Relaxed structures from a DFT study of these cases:
- atomic H on the Si-terminated CoSi2(111) surface; 2.0 H atoms/nm²
- subsurface interstitial H under the Si-terminated CoSi2(111) surface; 2.0 H atoms/nm²
- inward diffusion of H at the Si-terminated CoSi2(111) surface; 2.0 H atoms/nm²
- outward diffusion of H at the Si-terminated CoSi2(111) surface; 2.0 H atoms/nm²
- the transition state for diffusion of H into the Si-terminated CoSi2(111) surface; 2.0 H atoms/nm²

They can include metastable forms, forms that only their symmetry keeps from distorting, and reference structures, such as a clean host or a free molecule. Many lattices were held, and may come from another functional. Learned potentials proposed many of the starting structures, and made any amorphous part.

A slab (16 Co, 1 H and 32 Si atoms), relaxed in rev-vdW-DF2 with the first 12 atoms held:
49
Lattice="7.5604 0 0 -3.7802 6.5475 0 0 0 24.3" pbc="T T F"
Si 0 2.183 5.5
Si 3.78 2.183 5.5
Si -1.89 5.456 5.5
Si 1.89 5.456 5.5
Co 1.89 1.091 6.272
Co 5.67 1.091 6.272
Co 0 4.365 6.272
Co 3.78 4.365 6.272
Si 0 0 7.043
Si 3.78 0 7.043
Si -1.89 3.274 7.043
Si 1.89 3.274 7.043
Si 1.891 1.091 8.565
Si 5.67 1.094 8.566
Si -0.002 4.364 8.566
Si 3.781 4.365 8.566
Co 0.001 0.002 9.36
Co 3.78 0 9.357
Co 1.889 3.272 9.36
Co 5.669 3.275 9.369
Si 0 2.183 10.133
Si 3.779 2.181 10.135
Si -1.889 5.458 10.135
Si 1.89 5.456 10.116
Si 0.002 0.003 11.672
Si 3.779 0 11.669
Si 1.889 3.27 11.672
Si 5.669 3.275 11.687
Co 0.006 2.179 12.447
Co 3.769 2.178 12.448
Co -1.892 5.468 12.448
Co 1.894 5.454 12.42
Si 5.67 1.092 13.222
Si -0.001 4.364 13.222
Si 3.783 4.363 13.225
Si 1.884 1.094 13.268
Si 1.9 5.451 14.716
Si 0.011 2.176 14.768
Si 3.768 2.18 14.757
Si -1.894 5.468 14.757
Co 5.654 1.089 15.527
Co -0.007 4.38 15.527
Co 3.782 4.364 15.538
Co 1.88 1.097 15.643
Si -1.888 3.272 16.182
Si 1.875 3.325 16.207
Si 0.042 6.523 16.222
Si 3.728 6.534 16.207
H 2.522 0.726 17.076

A slab (16 Co, 1 H and 32 Si atoms), relaxed in rev-vdW-DF2 with the first 12 atoms held:
49
Lattice="7.5604 0 0 -3.7802 6.5475 0 0 0 24.3" pbc="T T F"
Si 0 2.183 5.5
Si 3.78 2.183 5.5
Si -1.89 5.456 5.5
Si 1.89 5.456 5.5
Co 1.89 1.091 6.272
Co 5.67 1.091 6.272
Co 0 4.365 6.272
Co 3.78 4.365 6.272
Si 0 0 7.043
Si 3.78 0 7.043
Si -1.89 3.274 7.043
Si 1.89 3.274 7.043
Si 1.89 1.094 8.563
Si 5.67 1.083 8.565
Si -0.002 4.37 8.562
Si 3.783 4.37 8.562
Co 5.671 3.271 9.343
Co 1.89 3.282 9.359
Co -3.768 6.544 9.378
Co -0.012 6.544 9.378
Si 0.006 2.183 10.122
Si 3.775 2.184 10.122
Si 1.89 5.465 10.126
Si -1.889 5.447 10.172
Si 5.671 3.217 11.615
Si 0.034 0.013 11.694
Si 3.746 0.014 11.694
Si 1.89 3.315 11.661
Co 0.028 2.203 12.438
Co 3.752 2.204 12.438
Co 1.89 5.523 12.43
Co -1.89 5.377 12.527
Si 5.671 1.147 13.232
Si 1.891 1.094 13.261
Si 0.102 4.383 13.259
Si 3.678 4.383 13.258
H -1.891 4.228 13.449
Si 0.01 2.269 14.771
Si 3.77 2.269 14.771
Si 1.89 5.562 14.783
Si -1.89 5.577 14.902
Co 5.67 1.202 15.528
Co 1.89 1.195 15.573
Co 0.016 4.461 15.566
Co 3.764 4.461 15.565
Si -1.89 3.371 16.247
Si -0.018 0.1 16.262
Si 3.798 0.1 16.262
Si 1.89 3.367 16.257

A slab (16 Co, 1 H and 32 Si atoms), relaxed in rev-vdW-DF2 with the first 12 atoms held:
49
Lattice="7.5604 0 0 -3.7802 6.5475 0 0 0 24.3" pbc="T T F"
Si 0 2.183 5.5
Si 3.78 2.183 5.5
Si -1.89 5.456 5.5
Si 1.89 5.456 5.5
Co 1.89 1.091 6.272
Co 5.67 1.091 6.272
Co 0 4.365 6.272
Co 3.78 4.365 6.272
Si 0 0 7.043
Si 3.78 0 7.043
Si -1.89 3.274 7.043
Si 1.89 3.274 7.043
Si 1.889 1.081 8.561
Si 5.671 1.095 8.57
Si 0 4.371 8.557
Si 3.778 4.37 8.557
Co 1.888 3.276 9.34
Co -1.891 3.303 9.372
Co -3.774 6.536 9.386
Co -0.005 6.54 9.376
Si -0.004 2.181 10.098
Si 3.782 2.183 10.1
Si 1.888 5.457 10.141
Si -1.887 5.463 10.198
Si 1.881 3.286 11.621
Si -1.897 3.305 11.683
Si 0.018 6.516 11.68
Si 3.772 6.497 11.698
Co -0.043 2.17 12.389
Co 3.8 2.186 12.395
Co 1.886 5.398 12.474
Co -1.87 5.47 12.594
Si 1.87 1.239 13.037
Si 5.661 1.039 13.201
Si 0.012 4.273 13.284
Si 3.777 4.303 13.283
H -1.498 6.375 13.966
Si -0.005 1.97 14.725
Si 3.797 1.996 14.726
Si 1.883 5.226 14.79
Si -1.901 5.039 14.994
Co 1.911 0.797 15.334
Co 5.669 0.868 15.508
Co 0.022 4.084 15.611
Co 3.744 4.101 15.611
Si 1.889 2.941 16.205
Si 0.021 6.312 16.201
Si 3.775 6.332 16.171
Si 5.664 2.971 16.34

A slab (16 Co, 1 H and 32 Si atoms), relaxed in rev-vdW-DF2 with the first 12 atoms held:
49
Lattice="7.5604 0 0 -3.7802 6.5475 0 0 0 24.3" pbc="T T F"
Si 0 2.183 5.5
Si 3.78 2.183 5.5
Si -1.89 5.456 5.5
Si 1.89 5.456 5.5
Co 1.89 1.091 6.272
Co 5.67 1.091 6.272
Co 0 4.365 6.272
Co 3.78 4.365 6.272
Si 0 0 7.043
Si 3.78 0 7.043
Si -1.89 3.274 7.043
Si 1.89 3.274 7.043
Si 1.884 1.081 8.562
Si 5.673 1.09 8.567
Si 0.008 4.36 8.558
Si 3.786 4.375 8.562
Co 7.553 0.004 9.386
Co -1.879 3.283 9.361
Co 1.886 3.276 9.363
Co -0.003 6.534 9.361
Si 3.763 2.192 10.044
Si 0.015 2.184 10.144
Si 1.897 5.443 10.144
Si -1.89 5.456 10.131
H 4.973 1.496 11.497
Si 1.985 3.219 11.684
Si -1.757 3.312 11.677
Si 0.033 6.413 11.677
Si -3.725 6.516 11.7
Co 3.952 2.083 12.383
Co 0.093 2.152 12.467
Co -1.846 5.43 12.471
Co 1.963 5.391 12.467
Si 1.994 1.065 13.238
Si 3.855 4.288 13.238
Si 5.817 1.006 13.336
Si 0.071 4.324 13.27
Si 0.095 2.134 14.797
Si 3.889 2.12 14.755
Si -1.803 5.406 14.785
Si 1.98 5.398 14.797
Co 1.994 1.044 15.535
Co 3.872 4.298 15.535
Co 5.77 1.033 15.609
Co 0.085 4.316 15.559
Si 1.984 3.219 16.239
Si -1.801 3.225 16.262
Si -3.671 6.484 16.251
Si 0.086 6.494 16.262

A slab (16 Co, 1 H and 32 Si atoms), relaxed in rev-vdW-DF2 with the first 12 atoms held:
49
Lattice="7.5604 0 0 -3.7802 6.5475 0 0 0 24.3" pbc="T T F"
Si 0 2.183 5.5
Si 3.78 2.183 5.5
Si -1.89 5.456 5.5
Si 1.89 5.456 5.5
Co 1.89 1.091 6.272
Co 5.67 1.091 6.272
Co 0 4.365 6.272
Co 3.78 4.365 6.272
Si 0 0 7.043
Si 3.78 0 7.043
Si -1.89 3.274 7.043
Si 1.89 3.274 7.043
Si 1.89 1.123 8.532
Si 5.67 1.107 8.562
Si 0.009 4.339 8.566
Si 3.771 4.339 8.565
Co 0.023 6.544 9.339
Co 3.757 6.545 9.339
Co 1.89 3.246 9.401
Co -1.89 3.287 9.445
Si -1.89 5.606 9.953
Si 0.001 2.124 10.139
Si 3.779 2.123 10.139
Si 1.89 5.424 10.086
H -1.896 4.198 10.886
Si 1.89 2.98 11.709
Si 0.003 6.282 11.656
Si 3.777 6.282 11.656
Si 5.67 2.795 11.834
Co -1.891 5.115 12.326
Co 1.89 5.163 12.392
Co 0.02 1.859 12.461
Co 3.76 1.859 12.461
Si 1.89 0.748 13.217
Si 0.008 4.067 13.204
Si 3.772 4.066 13.204
Si 5.67 0.737 13.271
Si -1.89 5.122 14.708
Si 1.89 5.125 14.744
Si 0.004 1.851 14.772
Si 3.776 1.851 14.772
Co 1.89 0.742 15.51
Co 5.67 0.758 15.546
Co -0.003 4.042 15.496
Co 3.783 4.041 15.496
Si 1.89 2.943 16.193
Si 5.67 2.951 16.199
Si -0.001 6.213 16.209
Si 3.781 6.213 16.209

A slab (16 Co, 1 H and 32 Si atoms), relaxed in rev-vdW-DF2 with the first 12 atoms held:
49
Lattice="7.5604 0 0 -3.7802 6.5475 0 0 0 24.3" pbc="T T F"
Si 0 2.183 5.5
Si 3.78 2.183 5.5
Si -1.89 5.456 5.5
Si 1.89 5.456 5.5
Co 1.89 1.091 6.272
Co 5.67 1.091 6.272
Co 0 4.365 6.272
Co 3.78 4.365 6.272
Si 0 0 7.043
Si 3.78 0 7.043
Si -1.89 3.274 7.043
Si 1.89 3.274 7.043
Si 1.891 1.093 8.565
Si 5.668 1.092 8.564
Si 0.001 4.364 8.565
Si 3.779 4.363 8.565
Co 3.78 0.001 9.364
Co 7.557 0.001 9.356
Co 1.889 3.274 9.365
Co 5.67 3.273 9.364
Si 0.001 2.181 10.13
Si 3.778 2.184 10.141
Si -1.893 5.457 10.12
Si 1.891 5.456 10.129
Si 3.787 0.008 11.675
Si 1.896 3.27 11.677
Si 5.666 3.263 11.674
Si -3.773 6.543 11.666
Co -0.001 2.168 12.442
Co -1.896 5.46 12.428
Co 1.902 5.465 12.441
Co 3.776 2.185 12.465
Si -0.017 4.375 13.139
Si 1.898 1.077 13.248
Si 5.668 1.093 13.239
Si 3.796 4.366 13.248
H 1.288 3.635 14.72
Si 0.025 2.059 14.759
Si 3.818 2.161 14.776
Si -1.804 5.406 14.756
Si 2.011 5.498 14.758
Co 0.154 4.276 15.449
Co 1.952 1.02 15.568
Co 5.706 1.071 15.576
Co 3.872 4.347 15.568
Si -1.789 3.262 16.206
Si 0.061 6.466 16.205
Si -3.721 6.514 16.271
Si 2.045 3.183 16.37
